Relaxed point defects in Bi4Cu4S9 (Pnma)

Each is one defect in a periodic cell, named by the atoms that it adds and removes. Nearby atoms may have rearranged, and its site needn't be the most stable one. Unless it was free, the lattice is the bulk crystal's, which may come from another functional.

One interstitial Cu atom (Bi48Cu49S108, charge -1), relaxed in r2SCAN:
205
Lattice="0 0 -11.6162 0 -11.7712 0 -31.8959 0 0" pbc="T T T"
S -24.341 -8.83 -11.545
S -24.344 -4.906 -11.545
S -24.341 -0.983 -11.545
Cu -22.17 -8.83 -10.864
Cu -22.172 -4.906 -10.863
Cu -22.17 -0.985 -10.863
Cu -16.481 -8.817 -10.751
Cu -16.483 -0.992 -10.75
Cu -16.496 -4.903 -10.733
S -11.267 -10.782 -10.638
Bi -13.05 -8.909 -10.561
S -4.609 -8.888 -10.597
S -4.604 -4.901 -10.632
Bi -13.048 -0.885 -10.559
S -4.596 -0.908 -10.59
S -11.076 -6.879 -10.486
Bi -13.136 -4.897 -10.454
S -11.073 -2.926 -10.488
S -18.718 -8.834 -10.406
S -18.741 -4.911 -10.402
S -18.719 -0.99 -10.406
Cu -27.57 -10.791 -10.309
S -0.958 -8.832 -10.274
Cu -27.573 -6.866 -10.311
S -0.965 -4.902 -10.267
Cu -27.573 -2.942 -10.31
S -0.959 -0.969 -10.273
S -15.341 -10.794 -10.211
Bi -30.992 -10.784 -10.114
Bi -31.005 -6.858 -10.102
S -15.375 -6.84 -10.146
S -15.369 -2.972 -10.148
Bi -31.006 -2.941 -10.103
Bi -7.135 -8.806 -9.917
Bi -7.079 -4.883 -9.859
Bi -7.122 -0.949 -9.896
Cu -25.708 -8.824 -9.799
Cu -25.71 -4.899 -9.799
Cu -25.708 -0.975 -9.8
S -28.79 -8.824 -9.665
S -28.796 -4.902 -9.666
S -28.79 -0.98 -9.665
S -21.812 -10.794 -9.619
S -21.814 -6.87 -9.614
S -21.814 -2.945 -9.611
Bi -3.281 -10.781 -8.892
Bi -3.465 -6.867 -8.856
Bi -3.46 -2.931 -8.857
S -25.839 -6.861 -8.751
S -25.838 -2.937 -8.751
S -25.839 -10.785 -8.748
S -9.915 -6.888 -8.682
S -9.913 -2.951 -8.683
Bi -19.385 -10.798 -8.575
Bi -19.382 -6.873 -8.577
Bi -19.383 -2.955 -8.578
S -9.408 -10.809 -8.469
S -12.834 -8.878 -7.84
S -5.863 -6.858 -7.791
S -12.874 -4.91 -7.802
S -5.859 -2.951 -7.791
S -12.826 -0.941 -7.838
Cu -7.417 -10.772 -7.676
Bi -22.975 -8.833 -7.562
Bi -22.978 -4.911 -7.567
Cu -9.745 -4.918 -7.645
Bi -22.976 -0.987 -7.563
Cu -9.737 -8.787 -7.546
Cu -9.68 -1.064 -7.545
Bi -15.035 -10.794 -7.437
Bi -15.07 -6.885 -7.426
Bi -15.069 -2.934 -7.426
S -31.201 -10.787 -7.329
S -31.208 -6.838 -7.323
S -31.209 -2.967 -7.323
Cu -11.471 -10.796 -7.239
S -5.34 -10.796 -7.249
S -16.935 -8.831 -7.241
S -16.923 -4.906 -7.197
S -16.934 -0.992 -7.241
Cu -11.647 -6.895 -7.141
S -2.739 -4.899 -7.05
Cu -11.641 -2.923 -7.139
S -2.622 -1.005 -7.05
Bi -28.999 -8.83 -6.998
S -2.623 -8.785 -7.046
Bi -29.007 -4.906 -6.994
Bi -29 -0.984 -6.998
S -26.969 -10.791 -6.944
S -26.968 -6.868 -6.946
S -26.968 -2.942 -6.946
S -20.521 -8.833 -6.787
S -20.524 -4.908 -6.79
S -20.521 -0.983 -6.787
Cu -0.392 -8.814 -6.717
Cu -0.506 -4.905 -6.723
Cu -0.392 -0.99 -6.718
Cu -6.187 -8.737 -6.465
Cu -6.203 -4.903 -6.523
Cu -6.182 -1.075 -6.462
S -8.383 -4.912 -5.883
S -23.501 -10.793 -5.752
S -8.351 -8.782 -5.769
S -23.502 -6.869 -5.756
S -23.502 -2.946 -5.756
S -8.341 -1.051 -5.744
Cu -25.664 -10.791 -5.048
Cu -25.664 -6.866 -5.049
Cu -25.664 -2.944 -5.049
Cu -31.375 -10.79 -4.87
S -11.372 -10.795 -4.936
Cu -31.377 -6.871 -4.865
S -11.374 -6.842 -4.91
S -11.364 -2.973 -4.908
Cu -31.378 -2.937 -4.866
S -15.017 -10.792 -4.611
Bi -2.888 -10.784 -4.621
S -4.874 -8.773 -4.552
S -4.881 -4.899 -4.631
S -29.134 -10.794 -4.548
Cu -20.3 -8.828 -4.545
S -29.134 -6.871 -4.547
S -15.007 -6.876 -4.532
Bi -2.833 -6.852 -4.547
Cu -20.31 -4.905 -4.548
S -29.135 -2.945 -4.546
S -15.008 -2.934 -4.533
Bi -2.836 -2.941 -4.544
Cu -20.301 -0.98 -4.546
S -4.872 -1.028 -4.546
Bi -16.857 -8.824 -4.423
Bi -16.842 -4.907 -4.378
Bi -16.859 -0.984 -4.42
S -0.621 -8.833 -4.268
S -0.603 -4.903 -4.268
S -0.622 -0.974 -4.269
Cu -22.136 -10.785 -4.005
Bi -8.985 -10.798 -3.984
Cu -22.137 -6.861 -4.01
Bi -8.943 -6.83 -4.034
Bi -8.935 -3.006 -4.026
Cu -22.137 -2.938 -4.01
S -19.089 -10.79 -3.906
S -19.089 -6.861 -3.91
S -19.09 -2.948 -3.912
S -26.022 -8.828 -3.792
S -26.024 -4.904 -3.792
S -26.021 -0.981 -3.792
Bi -12.575 -8.82 -3.19
Bi -12.571 -0.984 -3.19
Bi -12.561 -4.9 -3.116
S -22.028 -8.822 -2.952
S -22.04 -4.9 -2.953
S -22.029 -0.978 -2.952
S -6.004 -8.83 -2.761
S -6.01 -4.909 -2.821
S -6.002 -1.003 -2.754
Bi -28.426 -8.832 -2.72
Bi -28.43 -4.909 -2.717
Bi -28.427 -0.986 -2.72
S -10.163 -8.815 -2.059
S -10.161 -0.994 -2.058
S -10.183 -4.905 -1.985
S -3.052 -10.789 -1.932
S -3.053 -6.864 -1.881
S -3.055 -2.946 -1.88
Cu -6.276 -10.802 -1.766
Cu -6.207 -6.859 -1.783
Cu -6.186 -2.971 -1.753
Bi -24.845 -10.794 -1.729
Bi -24.846 -6.869 -1.73
Bi -24.846 -2.947 -1.73
S -16.679 -8.787 -1.609
S -16.643 -4.906 -1.58
S -16.679 -1.026 -1.609
S -13.468 -10.791 -1.525
Bi -0.853 -8.832 -1.506
Bi -0.838 -4.904 -1.489
Bi -0.853 -0.975 -1.505
S -30.889 -10.789 -1.335
Bi -18.838 -10.795 -1.256
S -30.887 -6.869 -1.326
Bi -18.837 -6.868 -1.257
S -13.266 -6.88 -1.331
S -30.886 -2.937 -1.326
Bi -18.839 -2.948 -1.257
S -13.266 -2.931 -1.335
S -20.882 -8.83 -1.159
Cu -4.299 -8.839 -1.213
S -20.888 -4.908 -1.164
Cu -4.304 -4.906 -1.238
S -20.883 -0.987 -1.16
Cu -4.296 -0.963 -1.207
Cu -15.671 -10.792 -1.049
Cu -15.497 -6.87 -0.972
Cu -15.498 -2.943 -0.967
S -27.312 -10.79 -0.938
S -27.312 -6.866 -0.94
S -27.312 -2.944 -0.939
Cu -9.904 -10.789 -0.821
Cu -9.802 -6.864 -0.759
Cu -9.778 -2.944 -0.759
S -7.696 -10.777 -0.08
S -7.616 -6.82 -0.083
S -7.611 -2.954 -0.069

One interstitial Cu atom (Bi48Cu49S108, charge -3), loosely relaxed in r2SCAN:
205
Lattice="0 0 -11.6162 0 -11.7712 0 -31.8959 0 0" pbc="T T T"
S -24.371 -8.851 -11.384
S -24.347 -4.927 -11.43
S -24.351 -1.006 -11.402
Bi -30.016 -9.955 -11.144
Cu -22.185 -8.836 -10.769
S -4.637 -8.825 -10.775
Cu -22.176 -4.916 -10.776
S -4.58 -4.896 -10.789
Cu -22.179 -0.998 -10.774
S -4.571 -0.974 -10.79
Cu -16.434 -8.83 -10.662
Cu -16.43 -4.905 -10.665
Cu -16.438 -0.981 -10.666
S -11.042 -10.784 -10.513
Bi -13.086 -8.816 -10.456
S -11.049 -6.864 -10.516
Bi -13.081 -4.89 -10.459
S -11.038 -2.935 -10.521
Bi -13.078 -0.967 -10.458
S -18.669 -8.842 -10.31
S -1.332 -8.693 -10.33
Bi -31.034 -7.216 -10.334
S -18.667 -4.923 -10.319
S -1.087 -4.637 -10.328
S -18.672 -0.99 -10.316
S -0.939 -0.823 -10.255
Cu -27.402 -10.891 -10.192
Cu -27.504 -6.763 -10.183
Cu -27.514 -3.036 -10.189
S -15.295 -10.797 -10.086
S -15.293 -6.872 -10.086
S -15.295 -2.945 -10.088
Bi -31.064 -2.813 -10.098
Bi -7.068 -8.797 -9.966
Bi -7.011 -0.987 -9.986
Bi -7.005 -4.875 -9.946
Cu -25.714 -4.924 -9.68
Cu -25.799 -1.047 -9.685
Cu -25.816 -8.849 -9.649
S -28.749 -4.925 -9.614
S -28.553 -1.039 -9.57
S -21.816 -10.808 -9.528
Cu -0.209 -10.568 -9.476
S -21.815 -6.88 -9.523
S -21.805 -2.965 -9.528
S -28.189 -8.813 -9.342
Bi -3.423 -6.914 -9.029
Bi -3.351 -2.973 -9.028
Bi -3.465 -10.803 -8.944
S -9.908 -10.797 -8.711
S -9.914 -6.872 -8.714
S -9.907 -2.948 -8.717
S -25.598 -10.883 -8.467
Bi -19.422 -10.811 -8.467
Bi -19.424 -6.881 -8.465
S -25.648 -6.826 -8.487
S -25.735 -2.994 -8.542
Bi -19.427 -2.963 -8.463
S -5.923 -6.878 -7.951
S -5.873 -2.95 -7.953
S -5.92 -10.793 -7.922
S -12.857 -8.829 -7.79
S -12.855 -4.902 -7.792
S -12.855 -0.98 -7.792
Cu -9.826 -4.91 -7.652
Cu -9.789 -0.989 -7.655
Cu -9.8 -8.834 -7.646
Bi -23.039 -4.932 -7.456
Bi -23.034 -0.997 -7.458
S -31.171 -10.768 -7.393
Bi -23.023 -8.856 -7.442
S -31.169 -6.961 -7.366
Bi -15.065 -10.796 -7.305
Bi -15.066 -6.87 -7.305
S -31.239 -2.933 -7.316
Bi -15.065 -2.946 -7.308
S -2.767 -8.816 -7.152
S -2.697 -4.917 -7.189
S -2.719 -0.962 -7.165
Cu -11.638 -10.791 -7.14
S -16.912 -8.832 -7.14
Cu -11.643 -6.868 -7.139
S -16.912 -4.907 -7.141
Cu -11.641 -2.94 -7.141
S -16.912 -0.985 -7.141
Bi -29.058 -5.024 -7.016
Bi -28.965 -1.041 -7.022
S -26.846 -10.901 -6.771
Bi -28.904 -8.925 -6.838
Cu -0.511 -8.884 -6.778
S -26.893 -6.849 -6.774
Cu -0.436 -4.998 -6.781
S -26.965 -3.023 -6.823
S -20.511 -8.836 -6.693
Cu -6.273 -8.823 -6.68
S -20.515 -4.911 -6.693
Cu -6.284 -4.905 -6.714
S -20.51 -0.996 -6.696
Cu -6.271 -0.994 -6.699
Cu -0.467 -0.924 -6.677
S -8.424 -8.829 -5.923
S -8.434 -4.897 -5.938
S -8.418 -0.981 -5.928
S -23.425 -10.813 -5.628
S -23.469 -6.876 -5.633
S -23.502 -2.959 -5.637
Cu -31.436 -10.797 -4.97
Cu -31.402 -6.849 -4.98
Cu -25.583 -10.809 -4.857
S -11.393 -10.791 -4.901
S -11.397 -6.866 -4.901
Cu -31.444 -2.939 -4.858
Cu -25.675 -2.95 -4.941
S -11.393 -2.941 -4.902
S -4.97 -8.82 -4.79
Cu -25.616 -6.891 -4.848
S -5.001 -4.906 -4.808
S -4.973 -0.96 -4.801
Bi -2.888 -10.79 -4.697
Bi -2.906 -6.831 -4.716
Bi -2.905 -2.938 -4.714
S -29.187 -10.806 -4.462
S -14.987 -10.789 -4.453
Cu -20.253 -8.824 -4.46
S -14.987 -6.868 -4.452
Cu -20.263 -4.904 -4.46
S -29.204 -2.967 -4.462
S -14.99 -2.941 -4.453
Cu -20.25 -0.991 -4.463
S -29.19 -6.919 -4.429
Bi -16.846 -8.826 -4.273
S -0.772 -8.783 -4.346
Bi -16.846 -4.904 -4.276
S -0.725 -4.903 -4.326
Bi -16.844 -0.98 -4.276
S -0.785 -1.004 -4.292
Bi -8.906 -10.784 -4.114
Bi -8.905 -6.852 -4.123
Bi -8.902 -2.938 -4.125
Cu -22.041 -10.785 -3.908
Cu -22.109 -6.865 -3.898
Cu -22.136 -2.94 -3.901
S -19.034 -10.793 -3.794
S -19.033 -6.866 -3.795
S -19.028 -2.949 -3.794
S -26.033 -4.914 -3.67
S -26.015 -1.016 -3.68
S -25.913 -8.865 -3.614
Bi -12.495 -8.823 -3.117
Bi -12.498 -4.896 -3.118
S -6.19 -4.915 -3.05
Bi -12.494 -0.974 -3.116
S -6.176 -8.825 -3.04
S -6.166 -0.971 -3.045
S -21.961 -8.822 -2.856
S -21.977 -4.902 -2.867
S -21.961 -0.984 -2.869
Bi -28.488 -4.965 -2.704
Bi -28.472 -1.025 -2.717
Bi -28.468 -8.911 -2.388
S -3.284 -10.756 -2.052
S -3.283 -6.844 -2.078
S -10.102 -4.898 -2.05
S -3.351 -2.946 -2.102
S -10.098 -0.978 -2.052
S -10.101 -8.825 -2.05
Cu -6.203 -10.793 -1.927
Cu -6.225 -6.863 -1.926
Cu -6.113 -2.944 -1.922
S -31.316 -10.802 -1.773
Bi -24.764 -10.779 -1.664
Bi -1.153 -8.788 -1.569
Bi -24.893 -6.931 -1.632
Bi -24.904 -2.954 -1.584
S -16.59 -8.828 -1.505
S -16.588 -4.904 -1.509
Bi -1.016 -4.773 -1.453
S -16.59 -0.98 -1.509
Cu -4.487 -8.802 -1.415
S -31.159 -6.776 -1.402
Cu -4.43 -4.905 -1.425
S -31.046 -2.858 -1.357
Cu -4.425 -0.973 -1.425
Bi -1.086 -0.967 -1.372
S -13.213 -10.786 -1.277
S -13.214 -6.861 -1.279
S -13.214 -2.938 -1.278
Bi -18.819 -10.804 -1.112
Bi -18.817 -6.875 -1.114
S -20.856 -4.911 -1.054
Bi -18.821 -2.957 -1.116
S -20.847 -8.83 -1.041
S -20.855 -0.993 -1.05
Cu -15.449 -10.791 -0.937
Cu -15.449 -6.866 -0.937
Cu -15.45 -2.943 -0.938
S -27.212 -10.841 -0.847
Cu -9.737 -10.789 -0.789
S -27.339 -6.883 -0.805
Cu -9.743 -6.861 -0.792
S -27.346 -2.977 -0.829
Cu -9.717 -2.937 -0.789
S -7.563 -10.787 -0.165
S -7.573 -6.843 -0.156
S -7.533 -2.934 -0.189

One interstitial Cu atom (Bi48Cu49S108, charge -2, atomic moments summing to 0.7 μB), relaxed in r2SCAN:
205
Lattice="0 0 -11.6162 0 -11.7712 0 -31.8959 0 0" pbc="T T T"
S -24.384 -8.843 -11.37
S -24.349 -4.919 -11.445
S -24.361 -1.003 -11.409
Bi -30.099 -10.052 -10.973
Cu -22.193 -8.837 -10.766
S -4.617 -8.822 -10.775
Cu -22.179 -4.917 -10.77
S -4.575 -4.895 -10.784
Cu -22.184 -0.997 -10.768
S -4.581 -0.973 -10.78
Cu -16.46 -8.829 -10.661
Cu -16.46 -4.905 -10.664
Cu -16.461 -0.981 -10.663
S -11.052 -10.783 -10.511
S -11.053 -6.862 -10.513
S -11.047 -2.935 -10.515
Bi -13.093 -8.817 -10.447
Bi -30.99 -7.183 -10.353
Bi -13.089 -4.893 -10.449
Bi -13.088 -0.969 -10.448
S -18.694 -8.839 -10.305
S -1.233 -8.753 -10.344
S -18.695 -4.918 -10.31
S -1.038 -4.712 -10.339
S -18.695 -0.99 -10.307
S -1.003 -0.909 -10.285
Cu -27.448 -10.886 -10.189
Cu -27.504 -6.763 -10.195
Cu -27.508 -3.034 -10.199
S -15.311 -10.795 -10.088
S -15.311 -6.87 -10.088
S -15.312 -2.946 -10.089
Bi -31.069 -2.839 -10.107
Bi -7.057 -8.798 -9.976
Bi -7.009 -4.878 -9.95
Bi -7.026 -0.987 -9.98
Cu -25.714 -4.91 -9.695
Cu -25.806 -1.039 -9.689
Cu -25.814 -8.843 -9.627
S -28.746 -4.919 -9.629
S -28.561 -1.056 -9.572
S -21.828 -10.807 -9.519
S -21.827 -6.879 -9.515
S -21.824 -2.964 -9.519
Cu -0.295 -10.68 -9.435
S -28.197 -8.803 -9.335
Bi -3.498 -10.788 -8.953
Bi -3.42 -6.89 -9.007
Bi -3.371 -2.951 -9.023
S -9.911 -10.795 -8.711
S -9.913 -6.871 -8.714
S -9.908 -2.948 -8.716
S -25.733 -2.988 -8.554
S -25.615 -10.88 -8.49
Bi -19.426 -10.809 -8.464
Bi -19.424 -6.879 -8.461
S -25.663 -6.813 -8.509
Bi -19.429 -2.96 -8.459
S -5.927 -10.784 -7.905
S -5.89 -6.87 -7.939
S -5.864 -2.944 -7.942
S -12.864 -8.829 -7.785
S -12.862 -4.904 -7.787
S -12.863 -0.982 -7.786
Cu -9.803 -4.909 -7.65
Cu -9.79 -0.987 -7.65
Cu -9.798 -8.832 -7.643
S -31.166 -10.798 -7.401
Bi -23.012 -8.849 -7.437
S -31.162 -6.961 -7.38
Bi -23.027 -4.927 -7.445
Bi -23.026 -0.993 -7.444
Bi -15.076 -10.796 -7.308
Bi -15.076 -6.872 -7.308
S -31.23 -2.946 -7.329
Bi -15.076 -2.947 -7.311
S -2.69 -4.915 -7.185
S -2.735 -0.972 -7.162
Cu -11.642 -10.79 -7.141
S -16.924 -8.831 -7.139
S -2.757 -8.818 -7.149
Cu -11.643 -6.866 -7.141
S -16.923 -4.907 -7.14
Cu -11.642 -2.941 -7.143
S -16.925 -0.984 -7.14
Bi -29.06 -5.001 -7.046
Bi -28.956 -1.056 -7.025
S -26.85 -10.905 -6.787
Bi -28.897 -8.905 -6.848
Cu -0.501 -8.902 -6.822
S -26.897 -6.832 -6.793
Cu -0.433 -5 -6.782
S -26.955 -3.026 -6.832
S -20.513 -8.834 -6.685
Cu -6.248 -8.818 -6.662
S -20.518 -4.909 -6.684
Cu -6.26 -4.902 -6.694
S -20.517 -0.992 -6.686
Cu -6.255 -0.99 -6.681
Cu -0.484 -0.964 -6.724
S -8.41 -8.823 -5.923
S -8.415 -4.901 -5.931
S -8.41 -0.98 -5.926
S -23.443 -10.8 -5.615
S -23.473 -6.878 -5.622
S -23.497 -2.953 -5.631
Cu -31.436 -10.793 -4.984
Cu -31.397 -6.859 -4.988
Cu -25.592 -10.805 -4.862
S -11.399 -10.789 -4.902
Cu -25.622 -6.867 -4.879
S -11.4 -6.864 -4.902
Cu -25.67 -2.953 -4.945
Cu -31.407 -2.936 -4.872
S -11.398 -2.942 -4.903
S -4.941 -8.815 -4.772
S -4.965 -4.899 -4.796
S -4.949 -0.964 -4.787
Bi -2.885 -10.777 -4.706
Bi -2.882 -6.819 -4.718
Bi -2.88 -2.926 -4.706
S -29.177 -10.807 -4.503
S -14.999 -10.786 -4.452
S -15 -6.864 -4.452
S -29.172 -2.966 -4.472
S -15.002 -2.94 -4.452
Cu -20.261 -0.99 -4.453
Cu -20.265 -8.826 -4.445
S -0.737 -8.792 -4.359
S -29.174 -6.895 -4.45
Cu -20.274 -4.905 -4.448
Bi -16.853 -8.826 -4.275
Bi -16.853 -4.903 -4.278
S -0.696 -4.899 -4.338
Bi -16.852 -0.979 -4.277
S -0.737 -0.995 -4.314
Bi -8.916 -10.784 -4.119
Bi -8.915 -6.857 -4.124
Bi -8.914 -2.939 -4.126
Cu -22.054 -10.786 -3.899
Cu -22.104 -6.866 -3.893
Cu -22.131 -2.94 -3.895
S -19.057 -10.794 -3.79
S -19.056 -6.869 -3.79
S -19.05 -2.949 -3.79
S -26.009 -8.845 -3.672
S -26.025 -4.908 -3.665
S -26.016 -1.013 -3.679
Bi -12.503 -8.82 -3.11
Bi -12.504 -4.896 -3.11
Bi -12.502 -0.974 -3.11
S -6.13 -8.825 -3.009
S -6.144 -4.91 -3.028
S -6.136 -0.972 -3.024
S -21.997 -4.903 -2.854
S -21.987 -0.981 -2.857
S -21.988 -8.825 -2.844
Bi -28.464 -4.932 -2.664
Bi -28.467 -1.02 -2.7
Bi -28.464 -8.857 -2.634
S -3.226 -6.837 -2.064
S -3.281 -2.931 -2.083
S -3.227 -10.771 -2.05
S -10.104 -8.824 -2.047
S -10.104 -4.9 -2.047
S -10.102 -0.978 -2.047
Cu -6.205 -10.792 -1.921
Cu -6.199 -6.864 -1.918
Cu -6.126 -2.944 -1.917
S -31.186 -10.781 -1.729
Bi -24.819 -10.805 -1.6
Bi -1.095 -8.797 -1.594
Bi -24.895 -6.909 -1.599
Bi -24.889 -2.954 -1.629
S -16.612 -8.828 -1.503
S -16.61 -4.904 -1.505
Bi -0.984 -4.794 -1.465
S -16.611 -0.978 -1.504
Cu -4.406 -8.81 -1.412
S -31.107 -6.794 -1.42
Cu -4.406 -4.899 -1.419
S -31.008 -2.874 -1.367
Cu -4.406 -0.969 -1.417
Bi -1.023 -0.963 -1.434
S -13.228 -10.785 -1.278
S -13.231 -6.86 -1.279
S -13.231 -2.936 -1.278
Bi -18.831 -10.801 -1.115
Bi -18.828 -6.877 -1.117
S -20.863 -4.908 -1.053
Bi -18.828 -2.954 -1.121
S -20.865 -8.829 -1.039
S -20.865 -0.991 -1.05
Cu -15.466 -10.789 -0.938
Cu -15.469 -6.866 -0.939
Cu -15.47 -2.941 -0.94
S -27.289 -10.814 -0.848
Cu -9.743 -10.787 -0.788
S -27.343 -6.879 -0.828
Cu -9.743 -6.86 -0.787
S -27.335 -2.961 -0.846
Cu -9.727 -2.939 -0.787
S -7.566 -10.784 -0.16
S -7.565 -6.844 -0.159
S -7.541 -2.938 -0.18

One interstitial S atom (Bi48Cu48S109, charge +2), loosely relaxed in r2SCAN:
205
Lattice="0 0 -11.6162 0 -11.7712 0 -31.8959 0 0" pbc="T T T"
S -24.389 -8.821 -11.532
S -24.402 -4.895 -11.532
S -24.368 -0.976 -11.535
S -15.577 -9.916 -10.933
Cu -22.202 -0.983 -10.851
Cu -22.229 -8.814 -10.838
Cu -22.242 -4.886 -10.841
S -4.527 -8.831 -10.703
S -4.524 -4.908 -10.702
Cu -16.635 -1.395 -10.668
S -4.53 -0.983 -10.701
Bi -12.974 -8.731 -10.57
Cu -16.499 -4.909 -10.644
S -10.942 -10.783 -10.503
S -10.923 -6.83 -10.508
Bi -12.97 -4.889 -10.463
S -10.894 -2.993 -10.491
S -18.874 -8.741 -10.352
S -18.738 -4.875 -10.359
Bi -12.872 -1.034 -10.442
Cu -27.584 -10.792 -10.295
S -0.961 -8.828 -10.282
Cu -27.587 -6.868 -10.296
S -0.961 -4.902 -10.283
Cu -27.585 -2.941 -10.297
S -18.812 -1.011 -10.346
S -0.96 -0.98 -10.283
S -15.243 -6.774 -10.173
Bi -31.009 -10.789 -10.122
Bi -31.01 -6.868 -10.122
S -15.234 -3.089 -10.072
Bi -31.008 -2.942 -10.121
Bi -6.977 -8.832 -9.924
Bi -6.974 -4.904 -9.916
Bi -6.98 -0.982 -9.922
S -15.326 -11.529 -9.752
Cu -25.77 -8.826 -9.794
Cu -25.79 -4.902 -9.796
Cu -25.747 -0.979 -9.794
S -28.79 -8.826 -9.652
Cu -16.757 -8.435 -9.7
S -28.79 -4.902 -9.652
S -28.79 -0.978 -9.653
S -21.877 -10.78 -9.583
S -21.921 -6.831 -9.574
S -21.88 -2.935 -9.574
Bi -3.412 -10.789 -8.918
Bi -3.409 -6.867 -8.917
Bi -3.414 -2.941 -8.916
S -25.845 -10.785 -8.719
S -9.81 -10.816 -8.723
S -25.847 -6.862 -8.716
S -9.823 -6.893 -8.7
S -9.775 -2.98 -8.697
S -25.848 -2.937 -8.717
Bi -19.505 -10.77 -8.497
Bi -19.542 -6.804 -8.512
Bi -19.488 -2.93 -8.502
S -5.832 -10.792 -7.861
S -5.83 -6.871 -7.862
S -5.834 -2.946 -7.86
S -12.813 -8.86 -7.839
S -12.756 -4.939 -7.777
S -12.674 -1.039 -7.756
Cu -9.764 -8.858 -7.642
Cu -9.757 -4.934 -7.628
Cu -9.867 -1.007 -7.6
Bi -23.059 -8.806 -7.499
Bi -23.078 -4.87 -7.502
Bi -23.053 -0.957 -7.512
S -16.742 -8.901 -7.411
S -31.246 -10.789 -7.339
S -31.245 -6.864 -7.338
Bi -14.957 -6.812 -7.326
S -31.246 -2.94 -7.339
Bi -15.043 -2.943 -7.274
S -16.864 -4.898 -7.158
Bi -14.92 -10.812 -7.056
Cu -11.556 -10.784 -7.14
S -2.719 -8.829 -7.082
Cu -11.563 -6.914 -7.138
S -2.721 -4.904 -7.084
Cu -11.559 -3.017 -7.126
S -2.722 -0.979 -7.082
Bi -29.029 -8.832 -6.993
Bi -29.029 -4.908 -6.993
Bi -29.031 -0.983 -6.994
S -16.858 -0.976 -7.018
S -26.995 -10.792 -6.93
S -26.995 -6.869 -6.927
S -26.997 -2.941 -6.928
Cu -0.476 -8.827 -6.75
Cu -0.478 -4.903 -6.75
Cu -0.48 -0.979 -6.75
S -20.56 -8.81 -6.734
S -20.6 -4.865 -6.725
S -20.567 -0.944 -6.735
Cu -6.188 -8.829 -6.611
Cu -6.189 -4.908 -6.612
Cu -6.203 -0.979 -6.614
S -8.357 -8.841 -5.92
S -8.353 -4.921 -5.907
S -8.38 -0.994 -5.929
S -23.536 -10.768 -5.705
S -23.525 -6.851 -5.697
S -23.54 -2.905 -5.697
Cu -25.705 -10.782 -5.026
Cu -25.698 -6.864 -5.027
Cu -25.709 -2.932 -5.023
Cu -31.401 -10.789 -4.879
S -11.322 -10.805 -4.888
Cu -31.399 -6.864 -4.879
S -11.319 -6.88 -4.883
S -11.307 -2.977 -4.869
Cu -31.399 -2.941 -4.879
S -4.888 -8.827 -4.713
S -4.887 -4.905 -4.712
S -4.896 -0.98 -4.716
S -29.161 -10.786 -4.55
Bi -2.857 -10.788 -4.642
Bi -2.852 -6.863 -4.639
Bi -2.858 -2.938 -4.64
Cu -20.339 -8.826 -4.485
S -29.16 -6.865 -4.548
S -15.005 -6.868 -4.538
Cu -20.336 -4.849 -4.487
S -29.16 -2.939 -4.548
Cu -20.332 -0.965 -4.486
Bi -16.981 -8.725 -4.39
S -14.98 -2.938 -4.423
S -0.639 -8.829 -4.295
Bi -16.83 -4.876 -4.291
S -0.64 -4.904 -4.296
S -0.639 -0.982 -4.295
S -15.079 -10.705 -4.191
Bi -16.886 -1.004 -4.221
Bi -8.833 -10.807 -4.128
Bi -8.834 -6.884 -4.113
Bi -8.823 -2.96 -4.108
Cu -22.17 -10.758 -3.961
Cu -22.137 -6.825 -3.964
Cu -22.154 -2.894 -3.966
S -19.13 -6.816 -3.87
S -19.064 -2.915 -3.86
S -19.085 -10.781 -3.832
S -26.057 -8.82 -3.776
S -26.055 -4.898 -3.778
S -26.059 -0.969 -3.774
Bi -12.39 -8.826 -3.131
Bi -12.413 -4.892 -3.101
Bi -12.398 -1.002 -3.096
S -22.041 -8.794 -2.911
S -6.04 -8.84 -2.928
S -22.042 -4.856 -2.915
S -6.041 -4.918 -2.929
S -6.042 -0.993 -2.927
S -22.028 -0.941 -2.905
Bi -28.469 -8.825 -2.715
Bi -28.469 -4.901 -2.718
Bi -28.471 -0.975 -2.713
S -3.108 -10.793 -1.982
S -10.013 -8.825 -2.024
S -3.108 -6.868 -1.981
S -10.022 -4.908 -2.031
S -3.11 -2.945 -1.982
S -10.01 -0.992 -2.027
Cu -6.097 -10.799 -1.85
S -16.722 -8.643 -1.776
Cu -6.094 -6.879 -1.844
Cu -6.093 -2.957 -1.845
Bi -24.902 -10.786 -1.714
Bi -24.907 -6.862 -1.717
Bi -24.906 -2.937 -1.719
Cu -15.323 -10.603 -1.63
Bi -0.882 -8.831 -1.512
S -16.608 -4.865 -1.528
Bi -0.883 -4.907 -1.513
Bi -0.883 -0.981 -1.513
S -30.932 -10.794 -1.354
S -30.933 -6.868 -1.355
S -30.933 -2.946 -1.353
S -16.581 -0.92 -1.434
S -13.089 -10.819 -1.272
Cu -4.304 -8.829 -1.33
S -13.191 -6.881 -1.288
Cu -4.306 -4.905 -1.33
S -13.178 -2.957 -1.262
Cu -4.305 -0.98 -1.329
Bi -18.839 -10.773 -1.181
Bi -18.897 -6.82 -1.195
Bi -18.851 -2.94 -1.176
S -20.898 -8.8 -1.117
S -20.918 -4.854 -1.11
S -20.868 -0.949 -1.118
Cu -15.443 -6.858 -0.99
S -27.354 -10.785 -0.925
S -27.358 -6.862 -0.927
S -27.359 -2.933 -0.928
Cu -15.426 -2.935 -0.946
Cu -9.65 -10.79 -0.778
Cu -9.635 -6.859 -0.782
Cu -9.632 -2.945 -0.782
S -7.478 -10.794 -0.116
S -7.473 -6.866 -0.112
S -7.471 -2.946 -0.111
